Relaxed structures from a DFT study of these cases:
- interstitial Cl in W (Im-3m)
- a neutral W vacancy in W (Im-3m)
- Cl trapped at a vacancy in W (Im-3m)
- Cl migration by the interstitial mechanism in W (Im-3m)

They can include metastable forms, forms that only their symmetry keeps from distorting, and reference structures, such as a clean host or a free molecule. Many lattices were held, and may come from another functional. Learned potentials proposed many of the starting structures, and made any amorphous part.

A supercell (1 Cl and 108 W atoms), relaxed in r2SCAN:
109
Lattice="-9.5187 0 -9.5187 9.5187 -9.5187 0 -9.5187 -9.5187 0" pbc="T T T"
Cl -9.522 -17.447 -8.705
W -4.741 -14.272 -7.928
W -11.137 -14.249 -7.92
W -7.9 -14.249 -7.92
W -14.26 -11.11 -7.928
W -11.103 -11.097 -7.933
W -7.934 -11.097 -7.933
W -4.777 -11.11 -7.928
W -1.618 -11.133 -7.92
W -14.197 -7.932 -7.929
W -11.092 -7.932 -7.931
W -7.945 -7.932 -7.931
W -4.841 -7.932 -7.929
W -11.103 -4.767 -7.933
W -7.934 -4.767 -7.933
W -4.777 -4.754 -7.928
W -7.901 -1.615 -7.92
W -7.572 -17.451 -7.798
W -1.951 -7.933 -7.794
W -9.519 -15.847 -6.337
W -6.278 -15.826 -6.299
W -9.519 -12.684 -6.349
W -6.344 -12.688 -6.345
W -3.174 -12.695 -6.345
W -3.242 -9.558 -6.297
W -12.674 -9.521 -6.336
W -9.518 -9.52 -6.343
W -6.363 -9.521 -6.336
W 0 -9.536 -6.336
W -12.674 -6.343 -6.336
W -9.519 -6.344 -6.343
W -6.363 -6.343 -6.336
W -3.242 -6.306 -6.297
W -9.519 -3.18 -6.349
W -6.344 -3.176 -6.345
W -3.174 -3.169 -6.345
W -6.278 -0.038 -6.298
W -7.933 -14.286 -4.765
W -1.585 -14.271 -4.763
W -11.103 -11.111 -4.763
W -7.934 -11.111 -4.763
W -1.586 -11.097 -4.765
W 1.586 -11.097 -4.765
W -11.095 -7.932 -4.752
W -7.943 -7.932 -4.752
W -7.934 -4.752 -4.763
W -1.586 -4.767 -4.765
W -4.729 -17.451 -4.742
W -4.744 -14.27 -4.745
W -4.775 -11.113 -4.744
W -4.79 -7.932 -4.741
W -1.596 -7.932 -4.749
W 1.596 -7.932 -4.75
W -4.775 -4.75 -4.744
W -4.744 -1.594 -4.744
W -3.162 -15.865 -3.167
W 0 -15.854 -3.181
W -6.336 -12.708 -3.186
W -3.183 -12.675 -3.186
W 0 -12.661 -3.192
W -12.68 -9.517 -3.167
W -9.518 -9.528 -3.181
W -6.357 -9.517 -3.167
W -3.18 -9.515 -3.17
W 0 -9.507 -3.18
W 3.18 -9.515 -3.17
W 0 -6.356 -3.18
W -6.356 -6.346 -3.167
W -3.18 -6.349 -3.17
W 3.18 -6.349 -3.17
W -6.336 -3.156 -3.187
W -3.182 -3.189 -3.186
W 0 -3.202 -3.191
W -1.603 -17.451 -1.594
W -4.762 -14.275 -1.588
W -1.625 -14.208 -1.634
W 1.626 -14.208 -1.634
W -7.894 -11.174 -1.633
W -4.757 -11.107 -1.588
W -1.59 -11.089 -1.596
W 1.59 -11.089 -1.596
W 4.758 -11.107 -1.588
W -7.915 -7.932 -1.594
W -4.751 -7.932 -1.583
W -1.587 -7.932 -1.589
W 1.588 -7.932 -1.589
W 4.751 -7.932 -1.583
W -4.757 -4.756 -1.588
W -1.589 -4.775 -1.596
W 1.59 -4.775 -1.596
W -1.624 -1.654 -1.633
W 0.001 -15.509 -0.143
W 0.001 -0.351 -0.139
W -3.202 -15.834 -0.012
W -3.178 -12.673 -0.004
W 3.178 -12.673 -0.004
W 0 -12.615 -0.004
W -6.316 -9.549 -0.012
W -3.163 -9.516 -0.001
W 0 -9.507 -0.003
W 3.163 -9.516 -0.001
W 6.316 -9.549 -0.011
W 0 -6.357 -0.003
W -6.316 -6.315 -0.012
W -3.163 -6.348 -0.001
W 3.163 -6.348 -0.001
W -3.178 -3.191 -0.004
W 0 -3.248 -0.004
W 3.178 -3.191 -0.004

A supercell (1 Cl and 107 W atoms), relaxed in r2SCAN:
108
Lattice="-9.5187 0 -9.5187 9.5187 -9.5187 0 -9.5187 -9.5187 0" pbc="T T T"
W -7.944 -17.44 -7.92
W -11.109 -14.265 -7.929
W -7.93 -14.274 -7.929
W -4.759 -14.276 -7.935
W -14.278 -11.11 -7.928
W -11.109 -11.104 -7.934
W -7.932 -11.106 -7.931
W -4.761 -11.104 -7.934
W -1.585 -11.12 -7.918
W -14.278 -7.928 -7.928
W -11.109 -7.934 -7.934
W -7.932 -7.932 -7.931
W -4.761 -7.934 -7.934
W -1.585 -7.918 -7.918
W -11.109 -4.773 -7.929
W -7.93 -4.764 -7.929
W -4.759 -4.762 -7.936
W -7.944 -1.599 -7.92
W -3.164 -12.684 -6.354
W -3.164 -6.355 -6.354
W -6.349 -15.866 -6.346
W -3.179 -15.86 -6.34
W -9.518 -12.691 -6.346
W -6.338 -12.695 -6.343
W -0.004 -12.691 -6.346
W -12.695 -9.519 -6.347
W -9.521 -9.519 -6.348
W -6.347 -9.519 -6.346
W -3.173 -9.519 -6.348
W -0.032 -9.519 -6.306
W 3.164 -9.519 -6.343
W -9.518 -6.347 -6.347
W -6.338 -6.344 -6.343
W -0.004 -6.347 -6.346
W -6.349 -3.173 -6.346
W -3.179 -3.179 -6.34
W -4.759 -17.455 -4.757
W -7.94 -14.279 -4.759
W -4.763 -14.279 -4.759
W -1.589 -14.279 -4.759
W -11.109 -11.109 -4.772
W -7.93 -11.109 -4.763
W -4.759 -11.102 -4.761
W 1.589 -11.109 -4.755
W -11.109 -7.929 -4.772
W -7.93 -7.93 -4.763
W -4.759 -7.936 -4.761
W 1.589 -7.93 -4.755
W -7.94 -4.76 -4.759
W -4.763 -4.76 -4.759
W -1.589 -4.76 -4.759
W -4.759 -1.584 -4.757
W -1.591 -11.109 -4.746
W -1.591 -7.929 -4.746
W -6.339 -15.862 -3.175
W -3.164 -15.873 -3.164
W -0.004 -15.866 -3.172
W -6.349 -12.692 -3.172
W -3.179 -12.698 -3.178
W 0 -12.691 -3.172
W -9.55 -9.519 -3.212
W -6.354 -9.519 -3.175
W -3.176 -9.519 -3.172
W -0.002 -9.519 -3.17
W 3.171 -9.519 -3.172
W 6.345 -9.519 -3.171
W -6.349 -6.347 -3.172
W -3.179 -6.341 -3.178
W 0 -6.347 -3.172
W -6.338 -3.176 -3.175
W -3.164 -3.165 -3.164
W -0.004 -3.173 -3.172
W -1.585 -17.437 -1.6
W -4.759 -14.281 -1.583
W -1.591 -14.265 -1.589
W 1.589 -14.274 -1.589
W -7.944 -11.118 -1.598
W -4.759 -11.11 -1.591
W -1.59 -11.104 -1.585
W 1.587 -11.106 -1.587
W 4.758 -11.104 -1.585
W -7.944 -7.921 -1.598
W -4.759 -7.928 -1.591
W -1.59 -7.934 -1.585
W 1.587 -7.932 -1.587
W 4.758 -7.934 -1.585
W -4.759 -4.758 -1.583
W -1.591 -4.773 -1.59
W 1.589 -4.764 -1.589
W -1.585 -1.601 -1.6
W 3.164 -15.863 0
W -0.031 -15.826 0.001
W -3.176 -12.691 0
W -0.002 -12.69 0
W 3.171 -12.692 0
W 6.345 -12.69 0
Cl -8.973 -9.522 0
W -6.276 -9.519 0
W -3.172 -9.519 0
W -0.001 -9.519 0
W 3.18 -9.519 0
W 6.369 -9.519 0
W -3.176 -6.347 0
W -0.002 -6.349 0
W 3.171 -6.347 0
W 6.345 -6.348 0
W -0.031 -3.213 0
W 3.164 -3.176 0
